Relaxed surfaces of Co2MnGe (Fm-3m)

Miller indices refer to the conventional cell with roughly a = 5.7 Å. A slab's termination, or an adsorbate's site, needn't be the most stable one. Unless it was free, the lattice is the bulk crystal's, which may come from another functional.

A (110) slab (10 Co, 5 Ge and 5 Mn atoms, net moment 27.8 μB), relaxed in r2SCAN:
20
Lattice="4.0201 0 0 0 5.6853 0 0 0 22.3202" pbc="T T F"
Mn 0 0 7.119
Co 2.01 1.481 7.145
Co 2.01 4.204 7.145
Ge 0 2.843 7.154
Ge 2.01 0 9.122
Co 0 1.42 9.157
Mn 2.01 2.843 9.161
Co 0 4.266 9.157
Mn 0 0 11.16
Co 2.01 1.414 11.16
Ge 0 2.843 11.16
Co 2.01 4.272 11.16
Ge 2.01 0 13.199
Co 0 1.42 13.163
Mn 2.01 2.843 13.159
Co 0 4.266 13.163
Mn 0 0 15.201
Co 2.01 1.481 15.175
Ge 0 2.843 15.166
Co 2.01 4.204 15.175

A (110) slab with O added as an adsorbate (20 Co, 10 Ge, 10 Mn and 1 O atoms, net moment 55.4 μB), relaxed in r2SCAN with the first 24 atoms held:
41
Lattice="4.0201 5.6853 0 -4.0201 5.6853 0 0 0 22.3202" pbc="T T F"
Mn 0 0 5.869
Ge 0 2.843 5.904
Co -2.01 4.204 5.895
Co 2.01 4.204 5.895
Mn 0 5.685 5.869
Co -2.01 7.166 5.895
Co 2.01 7.166 5.895
Ge 0 8.528 5.904
Co 0 1.42 7.907
Mn -2.01 2.843 7.911
Mn 2.01 2.843 7.911
Co 0 4.266 7.907
Ge -2.01 5.685 7.872
Ge 2.01 5.685 7.872
Co 0 7.105 7.907
Co 0 9.951 7.907
Mn 0 0 9.91
Ge 0 2.843 9.91
Co -2.01 4.272 9.91
Co 2.01 4.272 9.91
Mn 0 5.685 9.91
Co -2.01 7.099 9.91
Co 2.01 7.099 9.91
Ge 0 8.528 9.91
Co 0.02 1.402 11.935
Mn 2.01 2.872 11.911
Co -0.02 4.283 11.934
Ge -2.01 5.685 11.871
Co -0.02 7.088 11.934
Mn 2.01 8.499 11.911
Co 0.02 9.968 11.934
Ge 2.01 5.685 11.966
Ge -0.001 2.843 13.896
Co -2.01 4.089 13.939
Co 2.01 4.252 13.925
Co 2.01 7.119 13.925
Co -2.01 7.282 13.94
Ge 0 8.528 13.896
Mn -3.95 5.685 14.102
Mn -0.07 5.686 14.102
O -2.015 5.685 14.931

A (110) slab (20 Co, 10 Ge and 10 Mn atoms, net moment 56 μB), relaxed in r2SCAN with the first 24 atoms held:
40
Lattice="4.0201 5.6853 0 -4.0201 5.6853 0 0 0 22.3202" pbc="T T F"
Mn 0 0 5.869
Ge 0 2.843 5.904
Co -2.01 4.204 5.895
Co 2.01 4.204 5.895
Mn 0 5.685 5.869
Co -2.01 7.166 5.895
Co 2.01 7.166 5.895
Ge 0 8.528 5.904
Co 0 1.42 7.907
Mn -2.01 2.843 7.911
Mn 2.01 2.843 7.911
Co 0 4.266 7.907
Ge -2.01 5.685 7.872
Ge 2.01 5.685 7.872
Co 0 7.105 7.907
Co 0 9.951 7.907
Mn 0 0 9.91
Ge 0 2.843 9.91
Co -2.01 4.272 9.91
Co 2.01 4.272 9.91
Mn 0 5.685 9.91
Co -2.01 7.099 9.91
Co 2.01 7.099 9.91
Ge 0 8.528 9.91
Co 0 1.419 11.913
Mn -2.01 2.843 11.911
Mn 2.01 2.843 11.911
Co 0 4.267 11.913
Co 0 7.104 11.913
Co 0 9.952 11.913
Ge -2.01 5.685 11.954
Ge 2.01 5.685 11.953
Ge 0 2.843 13.914
Co -2.01 4.203 13.93
Co 2.01 4.202 13.935
Co -2.01 7.167 13.93
Co 2.01 7.169 13.935
Ge 0 8.528 13.914
Mn -4.019 5.685 13.955
Mn -0.001 5.685 13.955
